Relaxed crystal structures

CaAuCd (Pnma), relaxed in r2SCAN:
{"group": "Pnma", "cell": {"a": 7.31, "b": 4.408, "c": 8.757}, "sites": [["Ca", "4c", 0.0405, 0.25, 0.1805], ["Au", "4c", 0.2525, 0.25, 0.871], ["Cd", "4c", 0.1431, 0.25, 0.5591]]}

LiAuSb (F-43m), relaxed in PBE:
{"group": "F-43m", "cell": {"a": 6.39}, "sites": [["Li", "4b", 0.5, 0.5, 0.5], ["Au", "4c", 0.25, 0.25, 0.25], ["Sb", "4a", 0, 0, 0]]}

LiAuAs (F-43m), relaxed in r2SCAN:
{"group": "F-43m", "cell": {"a": 6.025}, "sites": [["Li", "4b", 0.5, 0.5, 0.5], ["Au", "4c", 0.25, 0.25, 0.25], ["As", "4a", 0, 0, 0]]}
